Relaxed surfaces of BeZn4S5 (I-4)

Miller indices refer to the conventional cell with roughly a = 8.3 Å, c = 5.3 Å. A slab's termination, or an adsorbate's site, needn't be the most stable one. Unless it was free, the lattice is the bulk crystal's, which may come from another functional.

A (120) slab (6 Be, 30 S and 24 Zn atoms), relaxed in r2SCAN+rVV10:
60
Lattice="5.2718 0 0 0 18.5891 0 0 0 23.4717" pbc="T T F"
S 3.997 3.76 6.862
S 3.962 18.576 6.86
S 3.869 7.628 7.003
S 3.83 11.009 6.968
S 4.124 14.817 7.093
Zn 2.923 1.881 7.462
Zn 2.926 5.641 7.465
Zn 2.914 12.979 7.543
Zn 2.931 16.681 7.492
Be 2.906 9.313 7.562
Zn 5.2 11.147 8.822
Zn 5.177 18.58 8.827
Zn 5.169 3.686 8.855
Zn 5.2 7.501 8.879
S 1.367 9.322 8.907
Be 5.216 14.859 8.871
S 1.157 16.613 8.922
S 1.225 5.588 8.963
S 1.155 13.118 8.979
S 1.313 1.84 9.066
S 3.787 0.121 10.742
S 4.001 14.888 10.658
Be 2.552 1.86 10.812
S 3.772 3.603 10.758
S 3.907 11.154 10.79
Zn 2.574 13.05 10.845
Zn 2.568 16.725 10.787
Zn 2.549 5.589 10.887
S 3.997 7.419 10.915
Zn 2.577 9.258 10.911
Zn 5.213 0.037 12.561
S 1.362 1.876 12.557
Zn 5.185 3.706 12.585
Zn 5.21 14.834 12.627
S 1.137 5.691 12.714
Be 5.187 7.435 12.66
S 1.151 9.173 12.729
Zn 5.204 11.158 12.685
S 1.271 16.73 12.681
S 1.366 12.996 12.814
S 3.949 7.454 14.406
S 3.861 3.707 14.509
S 3.793 11.271 14.55
S 3.791 14.766 14.492
Zn 2.564 1.793 14.593
Zn 2.533 5.608 14.617
Zn 2.541 9.304 14.645
Be 2.58 13.024 14.601
Zn 2.564 16.736 14.65
S 4.003 18.561 14.565
Zn 0.278 14.905 15.929
Be 0.27 18.57 15.91
Zn 0.29 3.653 16.007
Zn 0.287 7.413 16.01
Zn 0.295 11.203 15.979
S 1.488 13.067 16.378
S 1.233 1.667 16.469
S 1.195 16.874 16.503
S 1.361 5.534 16.61
S 1.326 9.308 16.612

A (312) slab (6 Be, 30 S and 24 Zn atoms), relaxed in r2SCAN+rVV10 with the first 20 atoms held:
60
Lattice="6.4423 0 0 2.1284 15.1914 0 0 0 23.5131" pbc="T T F"
S 2.083 3.715 10.693
S 4.3 0.752 10.817
Zn 4.315 3.065 10.798
Zn 2.129 6.033 10.835
Zn 6.401 9.112 10.794
S 4.264 10.023 10.823
Be 4.285 12.145 10.817
S 2.287 12.859 10.794
Zn 2.169 15.179 10.842
S 6.378 6.792 10.959
S 5.29 12.834 12.554
Zn 1.037 3.039 12.655
S 5.343 3.951 12.684
Be 5.364 6.073 12.678
S 3.366 6.786 12.655
Zn 3.248 9.107 12.703
S 7.507 9.87 12.678
Zn 7.521 12.183 12.659
Zn 5.336 15.152 12.696
S 1.014 0.719 12.82
S 4.205 0.66 6.877
S 2.111 12.843 6.917
S 6.356 6.97 6.994
S 4.437 9.758 6.96
S 1.976 3.681 7.12
Zn 4.013 2.805 7.504
Zn 1.806 5.886 7.5
Be 6.185 8.913 7.53
Zn 4.067 11.905 7.504
Zn 8.326 15.009 7.469
S 7.475 9.805 8.842
Zn 3.226 0.011 8.865
Be 1.081 3.035 8.896
S 5.517 3.761 8.922
Zn 5.424 6.089 8.921
Zn 3.273 9.138 8.862
Zn 7.539 12.142 8.877
S 1.078 0.903 8.966
S 3.238 6.832 8.974
S 5.335 12.884 9.117
S 6.389 6.782 14.389
S 4.448 0.727 14.531
S 2.16 3.812 14.548
S 2.14 13.072 14.523
Be 0.014 0.007 14.599
Zn 4.348 3.061 14.641
Zn 2.175 6.135 14.583
Zn 6.452 9.089 14.626
Zn 4.29 12.176 14.6
S 4.243 9.844 14.67
Zn 0.74 2.828 16.016
Zn 5.034 5.93 16.008
Be 2.942 8.933 15.957
Zn 7.291 11.941 16.013
Zn 5.098 14.969 15.977
S 0.923 0.621 16.378
S 3.117 6.997 16.511
S 7.628 9.77 16.496
S 5.259 3.788 16.645
S 5.308 12.821 16.577

A (110) slab (6 Be, 30 S and 24 Zn atoms), relaxed in r2SCAN+rVV10 with the first 30 atoms held:
60
Lattice="6.4423 0 0 2.1284 9.6206 0 0 0 31.5752" pbc="T T F"
S 6.463 1.339 11.555
S 4.306 6.15 11.555
Zn 4.327 1.939 12.242
Zn 2.17 6.749 12.242
S 3.221 0 12.848
S 1.064 4.81 12.848
Zn 1.038 0.464 13.455
Zn 5.323 5.274 13.455
S 4.35 3.28 14.142
S 2.193 8.091 14.142
Zn 2.157 3.857 14.651
Zn 6.442 8.667 14.651
S 0.919 1.971 15.22
S 5.205 6.781 15.22
Be 5.364 2.405 15.788
Be 3.207 7.215 15.788
S 4.359 0.625 16.355
S 2.202 5.435 16.355
Zn 2.128 0.955 16.924
Zn 6.413 5.766 16.924
S 5.385 3.744 17.433
S 3.228 8.555 17.433
Zn 3.249 4.344 18.12
Zn 7.534 9.154 18.12
S 2.143 2.405 18.727
S 6.428 7.215 18.727
Zn 6.402 2.869 19.334
Zn 4.245 7.68 19.334
S 5.428 0.875 20.021
S 3.271 5.686 20.021
S 2.301 2.547 6.71
Zn 6.865 2.385 7.748
S 3.307 5.511 8.094
S 5.459 0.701 8.179
Zn 3.406 1.687 8.412
Zn 3.828 7.553 8.413
Zn 1.329 5.925 9.111
S 6.268 4.277 9.259
S 4.193 9.389 9.428
Be 6.396 0.06 9.877
Be 4.288 4.768 9.889
S 7.566 7.797 10.434
S 3.299 3.005 10.452
Zn 1.071 3.343 11.028
Zn 5.343 8.18 11.072
Zn 3.225 1.42 20.542
Zn 7.519 6.246 20.49
S 6.285 4.38 21.113
S 4.152 9.132 21.146
Be 0.027 0.056 21.681
Be 4.286 4.821 21.719
S 7.475 7.881 22.161
S 3.266 3.017 22.282
Zn 1 2.951 22.463
Zn 5.303 8.204 23.142
Zn 2.663 7.026 23.271
S 6.465 1.216 23.397
S 4.5 5.977 23.476
Zn 4.227 1.394 23.724
S 5.239 9.551 24.871

A (110) slab (6 Be, 30 S and 24 Zn atoms), relaxed in r2SCAN+rVV10:
60
Lattice="5.2718 0 0 0 11.7568 0 0 0 31.5752" pbc="T T F"
S 1.299 8.961 6.729
Zn 0.459 7.286 7.82
S 1.596 5.304 8.098
S 4.237 11.107 8.105
Zn 2.5 0.525 8.416
Zn 2.741 9.281 8.358
Zn 0.255 3.901 9.094
S 3.911 7.489 9.292
S 1.006 1.715 9.427
Be 2.638 5.894 9.816
Be 5.141 11.632 9.925
S 1.248 10.114 10.39
S 3.799 4.213 10.495
Zn 5.26 8.26 10.998
Zn 2.59 2.308 11.119
S 1.411 6.454 11.512
S 3.981 0.529 11.578
Zn 2.543 10.568 12.225
Zn 5.251 4.792 12.264
S 3.934 8.816 12.826
S 1.26 2.952 12.875
Zn 2.606 7.022 13.42
Zn 5.223 1.124 13.463
S 4.017 5.316 14.148
S 1.374 11.183 14.144
Zn 5.221 9.418 14.642
Zn 2.596 3.552 14.674
S 3.803 1.646 15.225
S 1.179 7.519 15.2
Be 2.586 0 15.788
Be 5.243 5.878 15.788
S 1.179 4.237 16.375
S 3.803 10.11 16.35
Zn 5.221 2.339 16.933
Zn 2.596 8.205 16.901
S 1.374 0.574 17.431
S 4.017 6.441 17.427
Zn 5.223 10.633 18.112
Zn 2.606 4.735 18.155
S 3.934 2.941 18.749
S 1.26 8.805 18.7
Zn 2.543 1.189 19.35
Zn 5.251 6.965 19.311
S 3.981 11.228 19.997
S 1.411 5.303 20.063
Zn 2.59 9.449 20.456
Zn 5.26 3.497 20.577
S 3.799 7.544 21.08
S 1.248 1.643 21.185
Be 5.141 0.125 21.65
Be 2.638 5.863 21.759
S 1.006 10.042 22.148
S 3.911 4.268 22.284
Zn 0.255 7.855 22.481
Zn 2.741 2.475 23.217
Zn 2.5 11.232 23.159
S 4.237 0.65 23.47
S 1.596 6.453 23.477
Zn 0.459 4.471 23.755
S 1.299 2.796 24.846

A (312) slab (9 Be, 45 S and 36 Zn atoms), relaxed in r2SCAN+rVV10 with the first 30 atoms held:
90
Lattice="6.4423 0 0 2.1284 15.1914 0 0 0 29.0972" pbc="T T F"
S 5.29 12.834 12.554
Zn 1.037 3.039 12.655
S 5.343 3.951 12.684
Be 5.364 6.073 12.678
S 3.366 6.786 12.655
Zn 3.248 9.107 12.703
S 7.507 9.87 12.678
Zn 7.521 12.183 12.659
Zn 5.336 15.152 12.696
S 1.014 0.719 12.82
S 6.369 6.761 14.416
Be 0 0 14.54
S 4.444 0.714 14.517
S 2.143 3.798 14.54
Zn 2.158 6.111 14.52
Zn 4.244 12.158 14.516
S 2.107 13.07 14.545
Zn 4.326 3.034 14.565
Zn 6.414 9.079 14.558
S 4.221 9.838 14.682
S 1.005 0.689 16.277
Zn 3.236 0.038 16.382
Zn 1.05 3.007 16.419
Zn 5.322 6.086 16.378
S 3.186 6.997 16.407
Be 3.207 9.119 16.401
S 7.651 9.833 16.378
Zn 7.533 12.153 16.426
S 5.35 12.917 16.401
S 5.299 3.765 16.543
S 4.193 0.652 6.87
S 2.103 12.835 6.905
S 6.342 6.962 6.986
S 4.425 9.751 6.953
S 1.955 3.67 7.111
Zn 3.992 2.795 7.502
Zn 1.789 5.874 7.503
Be 6.169 8.903 7.53
Zn 4.056 11.897 7.505
Zn 8.314 14.999 7.467
Zn 3.253 9.121 8.844
S 7.458 9.793 8.844
Zn 3.213 0.004 8.857
Be 1.057 3.021 8.883
S 5.496 3.75 8.922
Zn 5.401 6.076 8.904
Zn 7.522 12.128 8.855
S 1.063 0.891 8.969
S 3.216 6.817 8.983
S 5.326 12.878 9.115
S 2.06 3.703 10.675
S 4.291 0.747 10.806
Zn 4.3 3.067 10.815
Zn 6.394 9.112 10.814
S 4.25 10.014 10.799
Be 4.289 12.143 10.829
S 2.279 12.845 10.768
Zn 2.116 6.024 10.866
S 6.361 6.785 10.94
Zn 2.165 15.169 10.862
Zn 6.401 0.014 18.23
Be 4.279 3.042 18.242
Zn 6.438 9.148 18.218
S 4.201 9.801 18.169
S 4.252 0.913 18.286
S 2.272 3.746 18.254
Zn 2.159 6.072 18.26
S 6.413 6.833 18.282
Zn 4.25 12.128 18.265
S 2.049 12.881 18.418
S 5.295 3.747 19.969
S 1.069 0.776 20.136
S 7.486 10.035 20.104
S 5.482 12.882 20.117
Zn 3.255 0.023 20.242
Zn 1.077 3.098 20.182
Zn 5.353 6.051 20.227
S 3.145 6.804 20.246
Zn 3.189 9.135 20.207
Be 7.489 12.16 20.192
Be 1.85 5.898 21.54
Zn 3.944 2.895 21.59
Zn 6.197 8.907 21.598
Zn 4.004 11.93 21.562
Zn 8.219 14.981 21.602
S 1.958 12.775 21.969
S 2.028 3.964 22.101
S 6.539 6.737 22.088
S 4.172 0.757 22.239
S 4.216 9.785 22.174

A (120) slab (9 Be, 45 S and 36 Zn atoms), relaxed in r2SCAN+rVV10 with the first 30 atoms held:
90
Lattice="5.2718 0 0 0 18.5891 0 0 0 29.0485" pbc="T T F"
S 1.422 1.877 12.547
Zn 5.271 3.712 12.622
S 1.214 9.176 12.648
Zn 0.001 0.043 12.66
S 1.214 5.695 12.683
Be 0 7.436 12.665
Zn 5.271 11.159 12.708
Zn 0.001 14.828 12.671
S 1.318 16.73 12.665
S 1.422 12.995 12.784
S 4.058 7.453 14.406
Zn 2.637 1.816 14.53
S 3.954 3.718 14.524
Zn 2.637 5.62 14.519
Zn 2.635 9.289 14.481
S 3.849 11.272 14.542
Be 2.636 13.012 14.524
S 3.849 14.753 14.507
Zn 2.635 16.736 14.567
S 4.058 18.571 14.643
S 1.422 13.03 16.265
Zn 5.271 14.866 16.34
Be 0 0 16.383
S 1.214 1.74 16.365
Zn 5.271 3.723 16.426
Zn 0.001 7.393 16.389
S 1.318 9.295 16.383
Zn 0.001 11.196 16.378
S 1.214 16.849 16.401
S 1.422 5.559 16.502
S 4.079 3.754 6.871
S 4.044 18.575 6.892
S 3.948 7.624 6.988
S 3.907 11.016 6.956
S 4.2 14.821 7.103
Zn 2.997 1.881 7.473
Zn 3.003 5.639 7.454
Be 2.983 9.314 7.533
Zn 2.986 12.983 7.535
Zn 3.002 16.681 7.504
Zn 5.271 11.151 8.816
Zn 5.244 3.682 8.87
S 1.301 5.584 8.949
Zn 0.003 7.498 8.87
S 1.438 9.323 8.866
Be 0.016 14.862 8.884
S 1.23 16.614 8.932
Zn 5.247 18.58 8.868
S 1.227 13.121 8.971
S 1.392 1.838 9.078
S 4.078 14.891 10.676
S 3.87 0.121 10.793
Be 2.634 1.855 10.816
S 3.856 3.599 10.778
S 3.985 11.158 10.787
Zn 2.653 13.053 10.825
Zn 2.646 16.73 10.787
Zn 2.635 5.584 10.861
S 4.075 7.416 10.907
Zn 2.663 9.259 10.851
S 4.075 0.02 18.141
Zn 2.635 1.852 18.187
Be 2.634 5.58 18.232
Zn 2.653 12.972 18.223
Zn 2.663 16.766 18.198
S 3.856 3.836 18.271
S 3.87 7.314 18.256
Zn 2.646 9.295 18.261
S 3.985 14.867 18.261
S 4.078 11.134 18.373
S 1.392 5.598 19.97
S 1.301 1.851 20.099
S 1.23 9.411 20.116
S 1.227 12.904 20.077
Zn 5.244 3.754 20.178
Zn 5.247 7.445 20.18
Be 0.016 11.162 20.164
Zn 5.271 14.874 20.233
S 1.438 16.702 20.182
Zn 0.003 18.527 20.178
Zn 3.002 9.344 21.544
Zn 2.986 13.042 21.513
Be 2.983 16.711 21.516
Zn 3.003 1.797 21.595
Zn 2.997 5.554 21.576
S 4.2 11.203 21.946
S 3.907 15.009 22.093
S 3.948 18.401 22.061
S 4.079 3.681 22.177
S 4.044 7.45 22.157
